Relaxed structures from a DFT study of hexafluoroacetylacetone (enol) adsorbed on bare Mo(110)

They can include metastable forms and reference structures, such as a clean host or a free molecule. Learned potentials proposed many of the starting structures, and made any amorphous part.

A slab (C5F6H2Mo64O2), relaxed in r2SCAN+rVV10 with the first 32 atoms held:
79
Lattice="10.8912 0 0 -3.6304 10.2683 0 0 0 28" pbc="T T F"
Mo 0.908 1.284 5
Mo 3.63 1.284 5
Mo 6.353 1.284 5
Mo 9.076 1.284 5
Mo 0 3.851 5
Mo 2.723 3.851 5
Mo 5.446 3.851 5
Mo 8.168 3.851 5
Mo -0.908 6.418 5
Mo 1.815 6.418 5
Mo 4.538 6.418 5
Mo 7.261 6.418 5
Mo -1.815 8.985 5
Mo 0.908 8.985 5
Mo 3.63 8.985 5
Mo 6.353 8.985 5
Mo 0 0 7.223
Mo 2.723 0 7.223
Mo 5.446 0 7.223
Mo 8.168 0 7.223
Mo -0.908 2.567 7.223
Mo 1.815 2.567 7.223
Mo 4.538 2.567 7.223
Mo 7.261 2.567 7.223
Mo -1.815 5.134 7.223
Mo 0.908 5.134 7.223
Mo 3.63 5.134 7.223
Mo 6.353 5.134 7.223
Mo -2.723 7.701 7.223
Mo 0 7.701 7.223
Mo 2.723 7.701 7.223
Mo 5.446 7.701 7.223
Mo 3.629 1.281 9.449
Mo 6.348 1.287 9.436
Mo 2.711 3.84 9.442
Mo 8.165 3.859 9.445
Mo 3.658 9.014 9.4
Mo 6.362 9.001 9.421
Mo 0.904 1.278 9.457
Mo 9.08 1.299 9.459
Mo -0.007 3.851 9.46
Mo 5.435 3.866 9.468
Mo -0.909 6.415 9.458
Mo 1.82 6.407 9.479
Mo 4.529 6.42 9.497
Mo 7.245 6.431 9.471
Mo -1.807 8.972 9.464
Mo 0.912 8.968 9.46
Mo 8.168 0.028 11.544
Mo 2.72 0.003 11.585
Mo 1.792 2.535 11.565
Mo 4.509 2.523 11.567
Mo 7.221 2.576 11.582
Mo 9.973 2.561 11.583
Mo 0.91 5.138 11.578
Mo 9.053 5.126 11.577
Mo -2.712 7.688 11.585
Mo -0.045 7.715 11.648
Mo 2.705 7.785 11.64
Mo 1.821 10.26 11.58
Mo 7.255 10.25 11.57
Mo 3.612 5.031 11.701
Mo 6.359 5.058 11.651
Mo 5.423 7.74 11.662
O 5.084 5.381 13.292
O 2.416 5.598 13.593
C 5.217 6.74 13.631
C 2.606 7.041 13.665
C 3.988 7.537 13.691
F 0.337 7.457 14.222
H 4.101 8.462 14.247
H 2.743 5.139 14.389
F 7.318 6.299 14.649
C 1.637 7.591 14.666
C 6.124 6.895 14.824
F 1.831 8.883 14.922
F 6.352 8.188 15.11
F 1.673 6.926 15.838
F 5.578 6.336 15.931

A slab (C5F6H2Mo64O2), relaxed in r2SCAN+rVV10 with the first 32 atoms held:
79
Lattice="10.8912 0 0 -3.6304 10.2683 0 0 0 28" pbc="T T F"
Mo 0.908 1.284 5
Mo 3.63 1.284 5
Mo 6.353 1.284 5
Mo 9.076 1.284 5
Mo 0 3.851 5
Mo 2.723 3.851 5
Mo 5.446 3.851 5
Mo 8.168 3.851 5
Mo -0.908 6.418 5
Mo 1.815 6.418 5
Mo 4.538 6.418 5
Mo 7.261 6.418 5
Mo -1.815 8.985 5
Mo 0.908 8.985 5
Mo 3.63 8.985 5
Mo 6.353 8.985 5
Mo 0 0 7.223
Mo 2.723 0 7.223
Mo 5.446 0 7.223
Mo 8.168 0 7.223
Mo -0.908 2.567 7.223
Mo 1.815 2.567 7.223
Mo 4.538 2.567 7.223
Mo 7.261 2.567 7.223
Mo -1.815 5.134 7.223
Mo 0.908 5.134 7.223
Mo 3.63 5.134 7.223
Mo 6.353 5.134 7.223
Mo -2.723 7.701 7.223
Mo 0 7.701 7.223
Mo 2.723 7.701 7.223
Mo 5.446 7.701 7.223
Mo 3.638 1.301 9.43
Mo 6.374 1.298 9.431
Mo 2.717 3.855 9.445
Mo -0.922 6.399 9.434
Mo 6.35 8.99 9.447
Mo 0.933 1.264 9.47
Mo 9.088 1.28 9.457
Mo 0.004 3.841 9.458
Mo 5.44 3.863 9.456
Mo 8.164 3.852 9.463
Mo 1.802 6.429 9.467
Mo 4.519 6.428 9.455
Mo 7.252 6.423 9.457
Mo -1.803 8.971 9.462
Mo 0.898 8.983 9.456
Mo 3.622 8.997 9.466
Mo 5.453 0.027 11.605
Mo 8.21 0.008 11.619
Mo 10.886 0.003 11.571
Mo 1.835 2.548 11.578
Mo -0.898 2.577 11.585
Mo 4.521 2.6 11.557
Mo 7.259 2.578 11.557
Mo 0.903 5.098 11.571
Mo 3.607 5.137 11.59
Mo 6.339 5.14 11.584
Mo 9.059 5.101 11.565
Mo 5.43 7.694 11.565
Mo 8.129 7.705 11.58
Mo -0.062 7.634 11.653
Mo 2.765 7.691 11.677
Mo -0.83 10.229 11.74
O 0 7.738 13.682
C -0.39 9.074 13.697
C 2.099 9.654 13.672
O 2.4 8.247 13.792
C 0.682 10.066 13.758
H 1.506 7.817 13.999
F 4.348 10.237 14.127
H 4.114 0.701 14.326
F -2.549 8.369 14.361
C 6.675 0.105 14.588
F 1.594 0.195 14.708
F 6.438 1.42 14.665
C -1.53 9.216 14.675
F 3.062 9.89 15.832
F -1.159 8.907 15.926

A slab (C5F6H2Mo64O2), relaxed in r2SCAN+rVV10 with the first 32 atoms held:
79
Lattice="10.8912 0 0 -3.6304 10.2683 0 0 0 28" pbc="T T F"
Mo 0.908 1.284 5
Mo 3.63 1.284 5
Mo 6.353 1.284 5
Mo 9.076 1.284 5
Mo 0 3.851 5
Mo 2.723 3.851 5
Mo 5.446 3.851 5
Mo 8.168 3.851 5
Mo -0.908 6.418 5
Mo 1.815 6.418 5
Mo 4.538 6.418 5
Mo 7.261 6.418 5
Mo -1.815 8.985 5
Mo 0.908 8.985 5
Mo 3.63 8.985 5
Mo 6.353 8.985 5
Mo 0 0 7.223
Mo 2.723 0 7.223
Mo 5.446 0 7.223
Mo 8.168 0 7.223
Mo -0.908 2.567 7.223
Mo 1.815 2.567 7.223
Mo 4.538 2.567 7.223
Mo 7.261 2.567 7.223
Mo -1.815 5.134 7.223
Mo 0.908 5.134 7.223
Mo 3.63 5.134 7.223
Mo 6.353 5.134 7.223
Mo -2.723 7.701 7.223
Mo 0 7.701 7.223
Mo 2.723 7.701 7.223
Mo 5.446 7.701 7.223
Mo 0.91 1.285 9.443
Mo 9.079 1.282 9.433
Mo 5.439 3.832 9.425
Mo 8.142 3.823 9.406
Mo 3.633 8.976 9.448
Mo 6.343 8.976 9.448
Mo 3.633 1.286 9.461
Mo 6.351 1.27 9.46
Mo 0.006 3.863 9.453
Mo 2.716 3.866 9.462
Mo -0.906 6.424 9.494
Mo 1.814 6.423 9.464
Mo 4.557 6.401 9.472
Mo 7.27 6.415 9.488
Mo -1.8 8.989 9.456
Mo 0.919 8.987 9.45
Mo 7.255 2.526 11.548
Mo 0.026 0.033 11.551
Mo 2.748 0.048 11.572
Mo 8.198 0.003 11.589
Mo -0.908 2.574 11.584
Mo 1.807 2.57 11.581
Mo 4.557 2.587 11.573
Mo 9.097 4.988 11.637
Mo 3.637 5.144 11.585
Mo -0.024 7.679 11.647
Mo 2.725 7.718 11.574
Mo -2.715 7.816 11.64
Mo 5.428 7.777 11.627
Mo 1.815 10.253 11.582
Mo 0.968 5.112 11.663
Mo 6.404 5.142 11.677
O -1.475 7.268 13.286
C -1.637 5.918 13.608
O 6.604 7.432 13.552
C 7.916 5.332 13.697
C 6.591 5.983 13.688
F 0.665 5.55 14.1
H 7.917 4.399 14.25
H 6.75 7.914 14.385
C -0.625 5.469 14.622
F 4.414 5.983 14.647
C 5.699 5.632 14.848
F -0.789 4.204 15.011
F 5.728 4.327 15.13
F -0.598 6.24 15.714
F 6.09 6.3 15.973

A slab (C5F6H2Mo64O2), relaxed in r2SCAN+rVV10 with the first 32 atoms held:
79
Lattice="10.8912 0 0 -3.6304 10.2683 0 0 0 28" pbc="T T F"
Mo 0.908 1.284 5
Mo 3.63 1.284 5
Mo 6.353 1.284 5
Mo 9.076 1.284 5
Mo 0 3.851 5
Mo 2.723 3.851 5
Mo 5.446 3.851 5
Mo 8.168 3.851 5
Mo -0.908 6.418 5
Mo 1.815 6.418 5
Mo 4.538 6.418 5
Mo 7.261 6.418 5
Mo -1.815 8.985 5
Mo 0.908 8.985 5
Mo 3.63 8.985 5
Mo 6.353 8.985 5
Mo 0 0 7.223
Mo 2.723 0 7.223
Mo 5.446 0 7.223
Mo 8.168 0 7.223
Mo -0.908 2.567 7.223
Mo 1.815 2.567 7.223
Mo 4.538 2.567 7.223
Mo 7.261 2.567 7.223
Mo -1.815 5.134 7.223
Mo 0.908 5.134 7.223
Mo 3.63 5.134 7.223
Mo 6.353 5.134 7.223
Mo -2.723 7.701 7.223
Mo 0 7.701 7.223
Mo 2.723 7.701 7.223
Mo 5.446 7.701 7.223
Mo 3.616 1.271 9.425
Mo 9.067 1.283 9.448
Mo 2.706 3.816 9.406
Mo 8.163 3.839 9.449
Mo -0.002 3.853 9.433
Mo -0.907 6.421 9.443
Mo 6.351 8.996 9.45
Mo 0.896 1.277 9.46
Mo 6.332 1.296 9.472
Mo 5.44 3.858 9.488
Mo 1.825 6.427 9.453
Mo 4.544 6.421 9.494
Mo 7.26 6.433 9.456
Mo -1.814 8.988 9.461
Mo 0.924 8.984 9.461
Mo 3.636 8.985 9.464
Mo 1.779 2.547 11.548
Mo 2.736 0.025 11.573
Mo 5.452 0.009 11.585
Mo 8.183 0.008 11.574
Mo -0.915 2.596 11.589
Mo 7.339 2.575 11.627
Mo 0.914 5.136 11.584
Mo 3.486 5.105 11.637
Mo -1.793 5.17 11.551
Mo 6.459 5.181 11.641
Mo -2.687 7.742 11.572
Mo 0.006 7.695 11.581
Mo 5.433 7.67 11.647
Mo 7.246 10.263 11.581
Mo 4.53 2.617 11.678
Mo 2.682 7.751 11.662
O 5.529 6.167 13.288
O 6.624 3.577 13.548
C 4.31 5.563 13.608
C 5.263 3.077 13.688
C 4.206 4.107 13.698
F 3.197 7.611 14.101
H 3.327 3.794 14.251
H 7.031 3.877 14.379
C 3.548 6.367 14.621
F 6.006 1.033 14.654
C 5.238 2.123 14.852
F 2.408 5.79 15.006
F 4.002 1.707 15.138
F 4.263 6.647 15.716
F 5.735 2.722 15.974

A slab (C5F6H2Mo64O2), relaxed in rev-vdW-DF2 with the first 32 atoms held:
79
Lattice="10.9054 0 0 -3.6351 10.2817 0 0 0 28.0364" pbc="T T F"
Mo 0.909 1.286 5.007
Mo 3.635 1.286 5.007
Mo 6.361 1.286 5.007
Mo 9.088 1.286 5.007
Mo 0 3.856 5.007
Mo 2.727 3.856 5.007
Mo 5.453 3.856 5.007
Mo 8.179 3.856 5.007
Mo -0.909 6.426 5.007
Mo 1.817 6.426 5.007
Mo 4.544 6.426 5.007
Mo 7.27 6.426 5.007
Mo -1.817 8.997 5.007
Mo 0.909 8.997 5.007
Mo 3.635 8.997 5.007
Mo 6.361 8.997 5.007
Mo 0 0 7.232
Mo 2.727 0 7.232
Mo 5.453 0 7.232
Mo 8.179 0 7.232
Mo -0.909 2.57 7.232
Mo 1.817 2.57 7.232
Mo 4.544 2.57 7.232
Mo 7.27 2.57 7.232
Mo -1.817 5.141 7.232
Mo 0.909 5.141 7.232
Mo 3.635 5.141 7.232
Mo 6.361 5.141 7.232
Mo -2.727 7.711 7.232
Mo 0 7.711 7.232
Mo 2.727 7.711 7.232
Mo 5.453 7.711 7.232
Mo 6.356 1.288 9.446
Mo 3.662 9.023 9.411
Mo 6.368 9.011 9.432
Mo 0.905 1.279 9.468
Mo 3.633 1.282 9.46
Mo 9.091 1.299 9.469
Mo 2.714 3.844 9.453
Mo -0.006 3.857 9.471
Mo 5.439 3.872 9.479
Mo 8.175 3.864 9.456
Mo -0.91 6.423 9.468
Mo 1.826 6.414 9.489
Mo 4.533 6.429 9.509
Mo 7.253 6.439 9.482
Mo -1.812 8.985 9.472
Mo 0.915 8.978 9.472
Mo 2.722 0.003 11.598
Mo 8.177 0.028 11.56
Mo 1.794 2.539 11.579
Mo 4.516 2.524 11.583
Mo 7.232 2.578 11.596
Mo 9.986 2.567 11.596
Mo 0.908 5.146 11.589
Mo 9.064 5.133 11.592
Mo -2.718 7.702 11.598
Mo -0.047 7.723 11.643
Mo 1.823 10.271 11.594
Mo 7.268 10.265 11.584
Mo 3.62 5.045 11.714
Mo 6.373 5.063 11.661
Mo 5.426 7.747 11.674
Mo 2.708 7.788 11.663
O 5.102 5.388 13.31
O 2.429 5.601 13.622
C 5.233 6.753 13.656
C 2.614 7.051 13.702
C 4.001 7.553 13.711
F 0.345 7.45 14.336
H 4.115 8.485 14.271
H 2.763 5.133 14.425
F 7.35 6.313 14.682
C 1.663 7.595 14.734
C 6.144 6.911 14.854
F 1.861 8.901 14.989
F 6.372 8.217 15.141
F 1.752 6.923 15.918
F 5.593 6.347 15.971

A slab (C5F6H2Mo64O2), relaxed in vdW-DF2 with the first 32 atoms held:
79
Lattice="11.1831 0 0 -3.7277 10.5435 0 0 0 28.7504" pbc="T T F"
Mo 0.932 1.318 5.134
Mo 3.727 1.318 5.134
Mo 6.523 1.318 5.134
Mo 9.319 1.318 5.134
Mo 0 3.954 5.134
Mo 2.796 3.954 5.134
Mo 5.592 3.954 5.134
Mo 8.387 3.954 5.134
Mo -0.932 6.59 5.134
Mo 1.864 6.59 5.134
Mo 4.66 6.59 5.134
Mo 7.456 6.59 5.134
Mo -1.864 9.226 5.134
Mo 0.932 9.226 5.134
Mo 3.727 9.226 5.134
Mo 6.523 9.226 5.134
Mo 0 0 7.417
Mo 2.796 0 7.417
Mo 5.592 0 7.417
Mo 8.387 0 7.417
Mo -0.932 2.636 7.417
Mo 1.864 2.636 7.417
Mo 4.66 2.636 7.417
Mo 7.456 2.636 7.417
Mo -1.864 5.272 7.417
Mo 0.932 5.272 7.417
Mo 3.727 5.272 7.417
Mo 6.523 5.272 7.417
Mo -2.796 7.907 7.417
Mo 0 7.907 7.417
Mo 2.796 7.907 7.417
Mo 5.592 7.907 7.417
Mo 0.928 1.313 9.711
Mo 3.727 1.315 9.706
Mo 6.517 1.322 9.692
Mo 9.322 1.333 9.712
Mo 2.787 3.941 9.695
Mo -0.004 3.957 9.715
Mo 5.573 3.974 9.726
Mo 8.387 3.96 9.692
Mo -0.936 6.589 9.709
Mo 1.88 6.578 9.743
Mo 7.433 6.606 9.73
Mo -1.859 9.217 9.712
Mo 0.942 9.203 9.716
Mo 6.529 9.241 9.673
Mo 3.752 9.25 9.659
Mo 4.643 6.597 9.772
Mo 2.789 0.006 11.896
Mo 8.395 0.024 11.855
Mo 1.839 2.601 11.879
Mo 4.619 2.602 11.884
Mo 7.413 2.646 11.891
Mo 10.236 2.631 11.89
Mo 6.573 5.183 11.946
Mo 0.926 5.258 11.866
Mo 9.286 5.261 11.888
Mo -2.786 7.906 11.89
Mo -0.061 7.912 11.925
Mo 1.875 10.52 11.888
Mo 7.458 10.532 11.881
Mo 3.705 5.144 12.046
Mo 2.75 7.993 11.996
Mo 5.552 7.992 11.985
O 5.271 5.631 13.603
C 5.367 6.995 14.031
O 2.572 5.777 14.066
C 2.742 7.256 14.115
C 4.123 7.755 14.154
H 4.236 8.691 14.687
F 0.455 7.591 14.819
H 2.958 5.35 14.863
F 7.562 6.583 14.967
C 6.319 7.126 15.206
C 1.791 7.8 15.161
F 1.947 9.143 15.366
F 6.512 8.44 15.562
F 5.832 6.476 16.332
F 1.954 7.178 16.388
